Relaxed point defects in AlCsTe2 (I-42d)

Each is one defect in a periodic cell, named by the atoms that it adds and removes. Nearby atoms may have rearranged, and its site needn't be the most stable one. Unless it was free, the lattice is the bulk crystal's, which may come from another functional.

One Te vacancy (Al12Cs12Te23, charge +2), relaxed in r2SCAN+rVV10:
47
Lattice="-8.2344 0 9.1491 -8.2344 0 -9.149 -4.1172 -12.3516 -4.5745" pbc="T T T"
Te -10.184 -7.183 -10.614
Al -8.226 -8.283 -9.136
Te -9.434 -10.276 -7.959
Te -9.515 -2.136 -7.856
Al -16.45 -12.324 -6.905
Al -8.237 -12.32 -6.828
Al -8.213 -4.196 -6.808
Cs -12.34 -8.225 -6.728
Te -6.041 -11.128 -5.803
Te -6.139 -2.899 -5.83
Te -14.403 -11.195 -5.731
Te -10.246 -5.315 -5.608
Cs -16.503 -8.297 -4.657
Cs -8.214 -8.296 -4.568
Al -12.378 -4.151 -4.584
Cs -8.237 -0.12 -4.374
Te -5.413 -6.002 -3.514
Te -11.177 -10.311 -3.432
Te -13.539 -6.212 -3.444
Te -11.248 -2.097 -3.385
Al -12.339 -8.247 -2.312
Cs -16.38 -4.104 -2.348
Cs -16.485 -12.274 -2.246
Cs -8.248 -12.313 -2.238
Cs -8.291 -4.033 -2.182
Al -4.384 -7.697 -1.949
Te -14.413 -9.405 -1.161
Te -10.236 -7.069 -1.24
Te -6.049 -9.423 -1.096
Te -6.114 -1.178 -1.064
Te -14.324 -1.039 -0.873
Al -8.233 -8.244 -0.025
Cs -12.322 -4.167 -0.028
Cs -4.095 -4.156 0.001
Al -8.232 -0.019 0.015
Te -9.423 -10.304 1.101
Te -15.333 -6.17 1.057
Te -7.053 -6.218 1.148
Te -9.424 -2.061 1.153
Cs -12.322 -8.125 2.099
Al -8.239 -4.129 2.27
Te -6.143 -2.968 3.351
Te -10.288 -5.267 3.471
Cs -8.195 -0.007 4.432
Al -12.314 -3.982 4.539
Te -11.13 -1.994 5.762
Al -8.51 -0.511 8.792

One Te vacancy (Al12Cs12Te23, charge -2), relaxed in r2SCAN+rVV10:
47
Lattice="-8.2344 0 9.1491 -8.2344 0 -9.149 -4.1172 -12.3516 -4.5745" pbc="T T T"
Al -12.224 -12.093 -12.955
Te -10.21 -7.179 -10.474
Cs -12.408 -12.324 -9.068
Te -9.465 -2.27 -8.258
Te -9.349 -10.303 -8.041
Cs -12.32 -8.239 -7.097
Al -8.374 -4.151 -6.907
Al -8.127 -12.274 -6.786
Te -14.342 -11.161 -5.756
Te -6.293 -2.886 -5.834
Te -6.086 -11.199 -5.56
Te -10.341 -5.37 -5.618
Al -12.309 -12.349 -4.564
Cs -16.622 -8.302 -4.57
Al -12.427 -4.168 -4.575
Al -4.286 -4.027 -4.561
Cs -8.085 -8.205 -4.538
Te -11.108 -10.288 -3.45
Te -11.23 -2.09 -3.462
Te -13.596 -6.213 -3.392
Te -5.285 -5.973 -3.215
Al -3.92 -8.488 -3.022
Cs -16.629 -12.225 -2.318
Al -12.318 -8.253 -2.303
Cs -8.286 -4.074 -2.259
Cs -16.503 -4.038 -2.296
Al -12.348 -0.038 -2.217
Te -6.086 -9.365 -1.32
Te -14.344 -9.442 -1.124
Te -10.278 -7.067 -1.143
Te -6.13 -1.157 -1.142
Te -14.389 -1.005 -0.983
Al -8.143 -8.3 -0.109
Al -16.444 -8.206 -0.053
Cs -4.137 -4.245 -0.038
Cs -12.429 -4.099 0.011
Te -9.32 -10.272 1.181
Te -7.119 -6.207 1.178
Te -9.443 -2.01 1.174
Te -15.299 -6.233 1.256
Cs -12.378 -8.276 2.239
Al -8.324 -4.136 2.284
Cs -3.998 -0.057 2.273
Te -10.416 -5.234 3.429
Te -6.214 -2.962 3.377
Cs -8.173 -0.007 4.793
Te -11.217 -1.962 5.604

One Te vacancy (Al12Cs12Te23, charge +1, atomic moments summing to 0.3 μB), relaxed in r2SCAN+rVV10:
47
Lattice="-8.2344 0 9.1491 -8.2344 0 -9.149 -4.1172 -12.3516 -4.5745" pbc="T T T"
Te -10.211 -7.12 -10.437
Te -9.395 -10.271 -7.982
Te -9.567 -2.176 -7.907
Al -16.461 -12.296 -6.871
Al -8.24 -12.335 -6.85
Cs -12.332 -8.202 -6.879
Al -8.223 -4.185 -6.804
Te -6.061 -11.141 -5.797
Te -6.184 -2.873 -5.794
Te -14.405 -11.148 -5.716
Te -10.259 -5.305 -5.597
Al -12.347 -12.348 -4.565
Cs -16.573 -8.287 -4.564
Al -12.389 -4.141 -4.572
Al -4.142 -4.025 -4.588
Cs -8.176 -8.245 -4.545
Cs -8.293 -0.035 -4.397
Te -11.164 -10.285 -3.458
Te -13.556 -6.218 -3.467
Te -5.348 -6.009 -3.398
Te -11.267 -2.086 -3.347
Al -4.103 -8.155 -2.509
Al -12.329 -8.231 -2.314
Cs -16.399 -4.108 -2.317
Cs -8.25 -12.302 -2.227
Cs -16.466 -12.247 -2.203
Cs -8.278 -4.061 -2.202
Te -6.077 -9.397 -1.213
Te -10.249 -7.07 -1.202
Te -14.359 -9.395 -1.112
Te -6.126 -1.173 -1.075
Te -14.322 -1.014 -0.817
Al -0.278 -0.478 -0.305
Al -8.19 -8.258 -0.059
Cs -4.145 -4.251 -0.059
Al -16.446 -8.238 -0.023
Cs -12.317 -4.168 0.011
Te -9.422 -10.284 1.128
Te -15.295 -6.172 1.127
Te -7.095 -6.215 1.183
Te -9.422 -2.035 1.162
Cs -12.33 -8.116 2.218
Al -8.253 -4.119 2.28
Te -6.149 -2.955 3.356
Te -10.307 -5.241 3.472
Cs -8.191 -0.007 4.454
Te -11.146 -2.003 5.726

One Te vacancy (Al12Cs12Te23, charge -1, atomic moments summing to 0.4 μB), relaxed in r2SCAN+rVV10:
47
Lattice="-8.2344 0 9.1491 -8.2344 0 -9.149 -4.1172 -12.3516 -4.5745" pbc="T T T"
Al -12.299 -11.753 -13.113
Te -10.285 -7.42 -10.633
Te -9.391 -1.979 -8.069
Te -9.364 -10.373 -8.024
Cs -12.308 -8.239 -7.057
Al -8.342 -4.04 -6.895
Al -16.49 -12.287 -6.748
Te -14.305 -11.144 -5.783
Te -6.196 -2.953 -5.774
Te -10.351 -5.275 -5.693
Te -6.131 -11.086 -5.634
Cs -16.553 -8.333 -4.629
Cs -8.217 -8.172 -4.598
Al -4.19 -4.163 -4.554
Al -12.424 -4.132 -4.557
Cs -8.306 -0.085 -4.503
Te -11.14 -10.291 -3.431
Te -13.59 -6.217 -3.443
Te -5.237 -6.227 -3.371
Te -11.309 -2.092 -3.306
Al -4.046 -8.809 -2.918
Al -12.331 -8.233 -2.312
Cs -8.178 -4.113 -2.339
Cs -16.516 -12.266 -2.213
Cs -16.462 -4.045 -2.175
Al -4.04 0 -2.192
Te -6.143 -9.494 -1.281
Te -10.268 -7.022 -1.202
Te -14.33 -9.434 -1.095
Te -6.12 -1.208 -1.07
Te -14.42 -0.793 -0.813
Al -16.495 -8.283 -0.095
Al -8.164 -8.243 -0.126
Cs -3.954 -4.257 -0.101
Cs -12.442 -4.051 0.003
Al -8.198 -0.008 0.023
Te -15.435 -6.161 1.1
Te -7.049 -6.16 1.079
Te -9.354 -10.208 1.167
Te -9.429 -2.032 1.168
Cs -12.422 -8.137 2.194
Al -8.267 -4.133 2.261
Cs -4.122 -0.07 2.312
Te -10.311 -5.286 3.427
Te -6.229 -2.944 3.433
Cs -8.195 -0.001 4.812
Te -11.188 -2.072 5.71

One Cs vacancy (Al12Cs11Te24, charge -1), relaxed in r2SCAN+rVV10:
47
Lattice="-8.2344 0 9.1491 -8.2344 0 -9.149 -4.1172 -12.3516 -4.5745" pbc="T T T"
Te -10.247 -7.091 -10.357
Al -8.248 -8.286 -9.114
Te -9.406 -2.126 -8.155
Te -9.49 -10.371 -8.083
Al -16.438 -12.342 -6.884
Cs -12.368 -8.348 -6.896
Al -8.259 -4.109 -6.869
Te -6.172 -11.187 -5.803
Te -10.338 -5.292 -5.751
Te -6.261 -2.884 -5.686
Te -14.466 -11.186 -5.596
Cs -8.233 -8.252 -4.58
Cs -16.445 -8.184 -4.565
Al -12.341 -4.07 -4.552
Al -4.2 -4.107 -4.593
Al -12.357 -12.344 -4.545
Te -19.421 -10.246 -3.584
Te -11.108 -1.989 -3.509
Te -11.161 -10.3 -3.375
Te -5.318 -6.181 -3.4
Te -13.511 -6.137 -3.389
Al -4.109 -8.266 -2.306
Al -12.322 -8.21 -2.274
Cs -16.486 -4.112 -2.308
Cs -8.203 -3.963 -2.333
Al -4.163 -0.012 -2.294
Cs -16.593 -12.316 -2.226
Te -10.218 -7.024 -1.204
Te -14.402 -1.168 -1.197
Te -6.086 -9.456 -1.061
Te -14.384 -9.391 -1.123
Te -6.102 -1.159 -0.952
Al -8.18 -8.235 -0.034
Cs -4.126 -4.207 -0.002
Cs -12.375 -4.117 0.006
Te -9.384 -10.269 1.132
Te -15.311 -6.212 1.189
Te -7.059 -6.184 1.191
Te -9.439 -2.04 1.184
Cs -12.339 -8.234 2.265
Al -8.257 -4.111 2.29
Cs -3.983 -0.014 2.352
Te -10.345 -5.267 3.424
Te -6.179 -2.939 3.416
Cs -8.24 -0.012 4.581
Te -11.215 -2.08 5.717
Al -8.242 -0.007 9.108

One Al vacancy (Al11Cs12Te24, charge -3), relaxed in r2SCAN+rVV10:
47
Lattice="-8.2344 0 9.1491 -8.2344 0 -9.149 -4.1172 -12.3516 -4.5745" pbc="T T T"
Te -10.182 -6.873 -10.229
Al -8.226 -8.236 -9.136
Te -9.553 -10.311 -8.229
Te -9.307 -2.265 -8.142
Te -7.019 -6.354 -7.79
Al -8.307 -12.201 -6.879
Cs -12.378 -8.229 -6.942
Al -8.386 -4.241 -6.898
Te -14.322 -11.183 -5.849
Te -6.225 -3.049 -5.791
Te -6.31 -11.324 -5.64
Te -10.311 -5.476 -5.55
Cs -8.251 -0.02 -5.08
Al -12.36 -12.334 -4.584
Al -12.348 -4.161 -4.56
Al -4.151 -4.067 -4.58
Cs -16.491 -8.292 -4.542
Cs -8.083 -8.311 -4.496
Te -11.061 -2.07 -3.618
Te -19.527 -10.159 -3.538
Te -11.15 -10.289 -3.415
Te -13.586 -6.15 -3.324
Te -5.242 -6.073 -3.308
Cs -16.636 -12.307 -2.372
Al -12.356 -8.246 -2.264
Al -3.917 -8.143 -2.311
Cs -8.252 -4.123 -2.302
Al -12.284 -0.143 -2.282
Cs -16.414 -3.865 -2.237
Te -6.277 -1.138 -1.258
Te -14.411 -9.463 -1.156
Te -6.107 -9.278 -1.148
Te -10.32 -7.049 -1.102
Te -14.254 -1.046 -1.023
Al -8.21 -8.23 -0.004
Cs -4.126 -4.002 -0.006
Cs -12.449 -4.098 0.057
Cs -12.336 -12.341 0.365
Te -9.286 -10.301 1.146
Te -7.08 -6.113 1.135
Te -9.44 -2.001 1.216
Cs -3.943 -0.042 2.201
Al -8.266 -4.086 2.32
Cs -12.37 -8.43 2.414
Te -10.31 -5.291 3.446
Te -6.16 -2.921 3.426
Te -11.271 -1.991 5.674

One Al vacancy (Al11Cs12Te24, charge -2, atomic moments summing to 0.6 μB), loosely relaxed in r2SCAN+rVV10:
47
Lattice="-8.2344 0 9.1491 -8.2344 0 -9.149 -4.1172 -12.3516 -4.5745" pbc="T T T"
Te -10.189 -6.872 -10.204
Cs -12.347 -12.316 -9.472
Te -9.421 -10.256 -8.056
Te -9.454 -2.243 -8.077
Cs -12.379 -8.228 -6.893
Al -8.269 -4.199 -6.926
Al -8.265 -12.295 -6.845
Te -14.373 -11.195 -5.819
Te -6.203 -2.971 -5.806
Te -10.255 -5.402 -5.63
Te -6.196 -11.554 -5.535
Al -12.371 -12.33 -4.586
Cs -8.044 -8.394 -4.592
Al -12.326 -4.16 -4.58
Al -4.159 -4.085 -4.611
Cs -16.507 -8.276 -4.544
Te -19.547 -10.146 -3.497
Te -11.095 -2.086 -3.536
Te -11.138 -10.293 -3.429
Te -13.557 -6.169 -3.384
Te -5.274 -6.078 -3.345
Cs -16.634 -12.259 -2.38
Al -12.338 -8.244 -2.28
Al -3.943 -8.116 -2.293
Cs -8.256 -4.144 -2.283
Al -12.346 -0.142 -2.257
Cs -16.416 -3.882 -2.249
Te -6.289 -1.147 -1.271
Te -14.401 -9.44 -1.16
Te -6.116 -9.273 -1.159
Te -10.323 -7.054 -1.093
Te -14.405 -0.948 -1.03
Al -16.427 -8.199 0.006
Al -8.218 -8.24 0
Cs -4.202 -4.056 -0.048
Cs -12.443 -3.997 -0.046
Te -9.324 -10.334 1.112
Te -7.086 -6.148 1.166
Te -9.438 -2.001 1.218
Te -15.181 -6.291 1.287
Al -8.268 -4.097 2.307
Cs -4.003 -0.014 2.323
Cs -12.356 -8.474 2.403
Te -10.334 -5.292 3.408
Te -6.146 -2.947 3.405
Cs -8.217 -0.012 4.762
Te -11.242 -2.014 5.636

One interstitial Te atom (Al12Cs12Te25, charge -2), relaxed in r2SCAN+rVV10:
49
Lattice="-8.2344 0 9.1491 -8.2344 0 -9.149 -4.1172 -12.3516 -4.5745" pbc="T T T"
Al -12.268 -12.284 -13.625
Al -8.815 -7.839 -9.531
Cs -12.436 -12.009 -9.292
Te -11.454 -8.175 -9.044
Te -7.353 -6.143 -8.037
Te -9.314 -10.649 -7.912
Te -9.419 -1.979 -7.931
Al -8.302 -4.053 -6.787
Cs -12.466 -8.22 -5.865
Te -14.207 -11.363 -5.827
Te -6.046 -11.385 -5.847
Te -10.343 -5.272 -5.607
Te -6.237 -2.908 -5.641
Cs -16.281 -8.382 -5.108
Cs -8.346 -8.437 -4.861
Al -12.445 -4.189 -4.462
Te -19.276 -10.172 -3.557
Te -5.344 -6.25 -3.558
Te -11.182 -2.121 -3.43
Te -11.254 -10.456 -3.128
Te -13.648 -6.142 -3.146
Te -17.831 -6.636 -2.584
Al -3.717 -7.96 -2.406
Cs -8.223 -4.175 -2.254
Al -12.284 -0.05 -2.263
Al -4.084 -0.301 -2.227
Cs -16.407 -12.346 -2.108
Al -12.528 -8.319 -2.067
Cs -16.165 -3.653 -2.081
Te -6.451 -9.416 -1.754
Te -10.372 -7.159 -1.109
Te -14.667 -9.295 -0.937
Te -5.991 -1.45 -0.795
Te -14.151 -1.066 -0.761
Al -8.219 -8.422 -0.22
Cs -3.764 -4.504 -0.163
Cs -12.442 -4.236 0.044
Al -8.115 -0.167 0.08
Te -6.994 -6.306 0.975
Te -9.415 -10.416 1.117
Te -9.42 -2.173 1.151
Al -8.254 -4.316 2.191
Cs -12.513 -8.323 2.258
Cs -4.186 -0.179 2.44
Te -10.468 -5.423 3.06
Te -6.298 -3.099 3.495
Al -12.375 -4.235 4.467
Cs -8.372 -0.02 4.546
Te -11.108 -2.332 5.73

One interstitial Te atom (Al12Cs12Te25, charge -1, atomic moments summing to 0.5 μB), loosely relaxed in r2SCAN+rVV10:
49
Lattice="-8.2344 0 9.1491 -8.2344 0 -9.149 -4.1172 -12.3516 -4.5745" pbc="T T T"
Al -12.324 -12.328 -13.693
Cs -12.463 -12.014 -9.222
Te -11.967 -7.853 -9.203
Te -9.358 -10.222 -8.054
Te -9.375 -2.105 -8.084
Al -8.218 -12.317 -6.948
Al -8.213 -4.115 -6.852
Cs -12.334 -8.314 -5.932
Te -6.118 -11.236 -5.801
Te -14.34 -11.302 -5.722
Te -10.309 -5.289 -5.739
Te -6.226 -2.861 -5.686
Cs -16.369 -8.328 -4.915
Cs -8.357 -8.295 -4.805
Al -4.173 -4.137 -4.632
Al -12.376 -4.236 -4.506
Te -5.392 -6.216 -3.613
Te -19.456 -10.226 -3.452
Te -11.187 -2.104 -3.496
Te -11.113 -10.448 -3.182
Te -13.559 -6.206 -3.165
Al -4.557 -8.39 -2.36
Cs -16.371 -3.886 -2.373
Cs -16.442 -12.265 -2.266
Cs -8.228 -4.127 -2.308
Al -12.323 -0.063 -2.293
Al -12.306 -8.309 -2.092
Te -17.758 -7.083 -1.857
Te -6.768 -9.646 -1.811
Te -6.147 -1.185 -1.203
Te -10.284 -7.051 -1.077
Te -14.307 -1.159 -0.994
Te -14.216 -9.523 -0.853
Cs -3.995 -4.267 -0.198
Al -8.243 -8.366 -0.111
Al -16.292 -8.171 -0.073
Cs -12.353 -4.153 0.093
Al -8.161 -0.076 0.061
Te -6.983 -6.352 1.082
Te -9.41 -10.363 1.175
Te -9.361 -2.149 1.154
Te -15.216 -6.218 1.34
Al -8.259 -4.318 2.203
Cs -4.213 -0.392 2.158
Cs -12.3 -8.295 2.358
Te -10.328 -5.359 3.428
Te -6.202 -3.177 3.395
Cs -8.138 -0.172 4.657
Te -11.216 -2.088 5.665

One interstitial Cs atom (Al12Cs13Te24, charge +1), relaxed in r2SCAN+rVV10:
49
Lattice="-8.2344 0 9.1491 -8.2344 0 -9.149 -4.1172 -12.3516 -4.5745" pbc="T T T"
Te -10.307 -7.077 -10.342
Cs -10.845 -11.179 -10.192
Al -8.269 -8.134 -9.056
Te -9.399 -1.797 -7.808
Te -9.296 -9.908 -7.417
Al -8.237 -12.27 -6.837
Cs -12.388 -8.123 -6.796
Al -8.215 -3.952 -6.849
Te -14.393 -11.243 -5.838
Te -6.093 -2.786 -5.774
Te -6.21 -11.073 -5.747
Te -10.219 -5.194 -5.663
Cs -16.354 -8.206 -4.745
Al -4.173 -12.187 -4.632
Al -12.395 -4.222 -4.558
Cs -8.171 -8.11 -4.372
Cs -8.883 -0.9 -4.08
Te -11.229 -10.311 -3.453
Te -13.564 -6.27 -3.443
Te -5.305 -5.946 -3.4
Te -11.584 -2.471 -2.833
Al -4.132 -8.082 -2.498
Cs -8.315 -12.257 -2.369
Al -12.425 -8.307 -2.283
Cs -16.431 -4.081 -2.324
Al -12.455 -0.046 -2.242
Cs -8.286 -4.219 -2.118
Te -6.022 -9.451 -1.197
Te -10.294 -7.179 -1.174
Te -6.183 -1.173 -1.245
Te -14.526 -9.415 -1.101
Te -14.484 -1.132 -0.985
Cs -12.306 -12.349 -0.05
Al -8.164 -8.32 -0.063
Cs -4 -4.046 0.024
Al -8.215 -0.026 -0.035
Cs -12.307 -4.238 0.263
Te -9.381 -10.373 1.043
Te -7.04 -6.214 1.065
Te -15.368 -5.987 1.065
Te -9.305 -2.136 1.093
Cs -12.029 -0.074 1.905
Cs -12.438 -8.1 1.999
Al -8.184 -4.183 2.289
Te -6.098 -2.981 3.339
Te -10.256 -5.272 3.495
Al -12.295 -3.976 4.567
Te -11.266 -9.829 5.008
Te -11.14 -1.905 5.669

One interstitial Al atom (Al13Cs12Te24, charge +3), relaxed in r2SCAN+rVV10:
49
Lattice="-8.2344 0 9.1491 -8.2344 0 -9.149 -4.1172 -12.3516 -4.5745" pbc="T T T"
Te -10.3 -7.106 -10.227
Al -8.201 -8.192 -9.06
Cs -12.219 -12.348 -8.71
Te -9.341 -10.211 -7.812
Te -9.372 -1.623 -7.727
Cs -12.344 -8.249 -6.712
Al -8.183 -4.04 -6.687
Te -10.317 -5.22 -5.823
Te -14.461 -11.22 -5.664
Te -6.131 -11.093 -5.595
Te -6.137 -2.846 -5.617
Cs -8.347 -8.128 -4.574
Al -12.379 -4.16 -4.586
Cs -16.482 -8.257 -4.547
Te -11.133 -2.074 -3.563
Te -5.295 -6.181 -3.487
Te -19.389 -10.43 -3.368
Te -11.243 -10.306 -3.436
Te -13.527 -6.213 -3.445
Al -5.403 -11.224 -3.004
Cs -16.528 -4.275 -2.457
Al -12.273 -0.045 -2.375
Al -12.414 -8.269 -2.283
Al -4.047 -8.125 -2.344
Cs -8.223 -4.124 -2.235
Al -4.206 -0.023 -2.183
Te -14.398 -1.38 -1.501
Te -10.316 -7.057 -1.264
Te -6.113 -9.485 -1.176
Te -14.418 -9.4 -1.032
Te -6.156 -1.224 -0.975
Cs -12.319 -4.132 -0.054
Al -8.46 -8.279 0.027
Cs -4.052 -4.11 0.074
Al -8.282 -0.047 0.054
Te -15.355 -5.975 1.049
Te -7.05 -6.357 1.08
Te -9.423 -2.159 1.113
Te -9.485 -10.357 1.179
Cs -12.426 -8.118 2.156
Al -8.266 -4.258 2.207
Cs -12.236 -0.031 2.382
Cs -4.515 -0.096 2.492
Te -10.326 -5.33 3.428
Te -6.224 -3.119 3.364
Cs -8.254 -0.099 4.381
Al -12.301 -4.071 4.616
Te -11.142 -2.014 5.856
Al -8.018 -0.14 8.804

One interstitial Al atom (Al13Cs12Te24, charge +2, atomic moments summing to 0.5 μB), relaxed in r2SCAN+rVV10:
49
Lattice="-8.2344 0 9.1491 -8.2344 0 -9.149 -4.1172 -12.3516 -4.5745" pbc="T T T"
Te -11.268 -10.425 -12.501
Te -10.268 -7.088 -10.269
Al -8.203 -8.239 -9.093
Te -9.374 -10.252 -7.873
Te -9.393 -1.869 -7.892
Al -8.209 -4.08 -6.832
Cs -12.35 -8.216 -6.743
Te -10.297 -5.252 -5.782
Te -14.419 -11.188 -5.686
Te -6.092 -11.152 -5.733
Te -6.154 -2.902 -5.71
Cs -8.304 -8.175 -4.605
Al -12.356 -4.159 -4.575
Cs -16.502 -8.266 -4.529
Cs -8.133 -0.033 -4.27
Te -5.311 -6.169 -3.483
Te -11.131 -2.083 -3.505
Te -11.21 -10.286 -3.439
Te -13.526 -6.211 -3.437
Al -5.57 -11.231 -2.991
Cs -16.509 -4.221 -2.37
Al -12.255 -0.015 -2.36
Al -12.395 -8.261 -2.281
Al -4.086 -8.104 -2.291
Cs -8.214 -4.114 -2.239
Al -4.178 -0.029 -2.223
Te -14.341 -1.344 -1.428
Te -10.306 -7.051 -1.239
Te -14.414 -9.432 -1.081
Te -6.122 -9.331 -1.059
Te -6.157 -1.207 -1.012
Al -16.289 -0.206 -0.287
Al -8.382 -8.212 0.038
Cs -12.326 -4.14 0.002
Al -8.256 -0.02 0.048
Cs -4.062 -4.127 0.074
Te -7.073 -6.241 1.138
Te -15.307 -6.112 1.102
Te -9.433 -10.306 1.193
Te -9.42 -2.089 1.163
Cs -12.375 -8.165 2.192
Al -8.271 -4.179 2.273
Cs -12.312 -0.016 2.339
Cs -4.478 -0.108 2.539
Te -10.317 -5.317 3.451
Te -6.227 -3.068 3.458
Cs -8.239 -0.055 4.454
Al -12.336 -4.082 4.58
Te -11.166 -2.037 5.79

Te in place of one Cs atom (Al12Cs11Te25, charge +1), loosely relaxed in r2SCAN+rVV10:
48
Lattice="-8.2344 0 9.1491 -8.2344 0 -9.149 -4.1172 -12.3516 -4.5745" pbc="T T T"
Al -12.39 -12.256 -13.561
Te -10.162 -7.01 -10.328
Al -8.201 -8.232 -9.091
Te -9.423 -10.33 -8.046
Te -9.448 -1.714 -7.409
Cs -12.262 -8.194 -7.024
Al -8.209 -4.04 -6.705
Te -14.277 -11.325 -6.348
Te -6.138 -11.192 -5.758
Te -10.297 -5.289 -5.719
Te -6.177 -2.92 -5.531
Cs -16.246 -8.29 -4.706
Cs -8.209 -8.242 -4.666
Al -12.409 -4.193 -4.666
Al -4.089 -4.158 -4.528
Te -9.797 -0.065 -4.51
Te -11.387 -10.201 -3.757
Te -19.278 -10.167 -3.633
Te -5.252 -6.237 -3.393
Te -13.527 -6.122 -3.327
Te -11.309 -2.289 -3.14
Cs -8.509 -12.084 -2.5
Cs -16.433 -4.088 -2.353
Al -12.34 -8.235 -2.316
Al -3.918 -8.221 -2.329
Cs -8.147 -4.089 -2.303
Al -12.585 -0.075 -2.299
Al -4.111 -0.005 -2.303
Cs -16.622 -12.334 -2.078
Te -10.153 -7.148 -1.3
Te -5.957 -9.483 -1.126
Te -14.372 -9.382 -1.114
Te -6.098 -1.224 -1.105
Te -14.465 -1.248 -0.911
Al -8.226 -0.083 -0.186
Al -8.151 -8.321 -0.041
Cs -3.944 -4.071 0.073
Cs -12.29 -4.266 0.153
Te -9.472 -10.361 1.036
Te -7.027 -6.197 1.08
Te -9.471 -1.986 1.125
Te -15.332 -6.086 1.187
Al -8.238 -4.101 2.202
Cs -12.356 -8.197 2.261
Te -6.132 -2.917 3.297
Te -10.23 -5.294 3.444
Cs -8.312 -0.059 4.535
Te -11.148 -2.116 5.808

Te in place of one Cs atom (Al12Cs11Te25, charge +3), loosely relaxed in r2SCAN+rVV10:
48
Lattice="-8.2344 0 9.1491 -8.2344 0 -9.149 -4.1172 -12.3516 -4.5745" pbc="T T T"
Al -12.296 -12.302 -13.658
Te -10.382 -6.975 -10.406
Te -9.539 -10.318 -8.017
Te -8.98 -1.838 -7.321
Cs -12.37 -8.161 -7.034
Al -16.616 -12.192 -6.908
Al -8.265 -4.362 -6.859
Al -8.278 -12.288 -6.815
Te -14.026 -11.459 -6.404
Te -6.153 -11.221 -5.659
Te -10.322 -5.38 -5.667
Te -6.359 -3.623 -5.093
Cs -16.202 -8.331 -4.838
Al -12.481 -4.254 -4.784
Cs -8.163 -8.217 -4.601
Te -9.321 -0.571 -4.247
Te -19.264 -10.166 -3.709
Te -11.228 -10.235 -3.602
Te -13.571 -6.122 -3.372
Te -11.497 -2.116 -3.353
Te -5.348 -5.747 -3.328
Al -12.426 -8.278 -2.355
Cs -16.419 -4.065 -2.368
Cs -8.223 -12.251 -2.34
Al -4.011 -8.416 -2.301
Cs -8.486 -3.928 -2.015
Te -14.569 -9.495 -1.378
Te -6.193 -9.299 -1.309
Te -10.351 -7.072 -1.24
Te -6.066 -1.26 -1.055
Te -14.337 -1.169 -1.055
Al -16.589 -8.349 -0.15
Cs -12.307 -12.211 -0.092
Al -8.202 -8.052 -0.112
Al -8.12 -0.081 -0.011
Cs -12.321 -4.197 0.15
Cs -3.825 -3.907 0.155
Te -15.375 -6.218 0.891
Te -9.374 -10.155 1.033
Te -7.009 -5.995 0.984
Te -9.52 -1.892 1.263
Cs -12.42 -8.227 2.185
Al -8.244 -4.017 2.204
Cs -12.866 -0.266 2.664
Te -6.178 -2.867 3.338
Te -10.175 -5.361 3.39
Al -11.933 -4.034 4.69
Te -11.033 -1.898 5.751

Te in place of one Cs atom (Al12Cs11Te25, charge -1), relaxed in r2SCAN+rVV10:
48
Lattice="-8.2344 0 9.1491 -8.2344 0 -9.149 -4.1172 -12.3516 -4.5745" pbc="T T T"
Te -10.259 -7.085 -10.403
Te -9.247 -2.149 -8.316
Te -9.438 -10.29 -8.048
Cs -12.5 -8.513 -7.01
Al -8.195 -4.138 -6.977
Al -8.198 -12.306 -6.924
Al -16.289 -11.866 -6.832
Te -10.355 -5.463 -6.233
Te -6.06 -11.157 -5.886
Te -6.293 -2.921 -5.594
Te -14.519 -10.967 -5.12
Al -12.307 -4.468 -4.823
Cs -8.246 -8.186 -4.688
Al -4.144 -4.097 -4.58
Al -12.283 -12.223 -4.499
Cs -16.672 -8.121 -4.545
Te -10.637 -0.726 -4
Te -13.566 -6.473 -3.752
Te -19.418 -10.321 -3.45
Te -5.266 -6.228 -3.465
Te -11.044 -10.277 -3.258
Te -11.304 -3.135 -2.857
Cs -16.242 -4.098 -2.394
Al -4.137 -8.311 -2.28
Al -12.329 -8.22 -2.277
Cs -7.933 -4 -2.2
Cs -16.585 -12.341 -2.083
Te -10.313 -6.827 -1.274
Te -14.176 -1.018 -1.295
Te -6.26 -9.402 -1.137
Te -6.129 -1.043 -1.114
Te -14.314 -9.415 -1.025
Cs -4.074 -4.096 -0.184
Al -8.285 -8.039 -0.074
Al -16.334 0 -0.145
Cs -12.142 -12.343 0.018
Al -16.465 -8.266 -0.043
Cs -12.383 -3.983 0.442
Te -15.25 -6.163 0.987
Te -7.003 -6.065 1.081
Te -9.324 -1.942 1.216
Te -9.463 -9.903 1.306
Cs -3.934 0 1.868
Al -8.125 -4.012 2.266
Cs -12.427 -8.088 2.374
Te -5.971 -2.925 3.336
Te -10.238 -5.169 3.425
Te -11.154 -2.059 5.706

Te in place of one Cs atom (Al12Cs11Te25, charge -3), loosely relaxed in r2SCAN+rVV10:
48
Lattice="-8.2344 0 9.1491 -8.2344 0 -9.149 -4.1172 -12.3516 -4.5745" pbc="T T T"
Te -10.12 -7.067 -10.624
Te -9.515 -2.094 -8.288
Te -9.387 -10.053 -8.059
Al -8.361 -4.05 -6.995
Al -16.485 -12.308 -6.769
Cs -12.525 -8.685 -6.825
Te -6.267 -11.289 -6.096
Te -10.373 -5.323 -5.83
Te -6.336 -2.912 -5.821
Te -14.745 -11.303 -5.186
Cs -8.227 -8.338 -4.71
Cs -16.483 -8.123 -4.691
Al -4.259 -4.09 -4.728
Al -12.34 -4.083 -4.557
Te -19.434 -10.261 -3.668
Te -5.329 -6.213 -3.564
Te -11.148 -10.362 -3.505
Te -3.279 -2.036 -3.456
Te -13.512 -6.145 -3.42
Te -11.15 -2.089 -3.311
Te -7.655 -0.225 -2.98
Cs -16.58 -3.988 -2.473
Al -12.253 -8.248 -2.434
Al -4.047 -8.232 -2.435
Al -4.946 -0.194 -2.35
Cs -7.97 -3.853 -2.211
Cs -16.691 -12.25 -2.052
Te -10.172 -6.993 -1.328
Te -14.526 -1.142 -1.281
Te -14.308 -9.343 -1.208
Te -6.014 -9.338 -1.091
Al -8.004 -0.163 -0.38
Al -8.181 -8.203 -0.098
Al -16.355 -8.144 -0.082
Cs -4.028 -4.437 -0.075
Cs -12.329 -4.024 -0.081
Te -5.516 -1.215 -0.036
Te -15.286 -6.034 1.017
Te -9.383 -10.255 1.067
Te -9.371 -2.019 1.056
Te -7.06 -6.192 1.201
Cs -12.406 -8.259 2.171
Al -8.256 -4.068 2.218
Cs -3.708 -0.004 2.763
Te -10.385 -5.248 3.303
Te -6.202 -2.948 3.472
Al -12.515 -12.271 4.354
Cs -8.32 -0.024 4.453
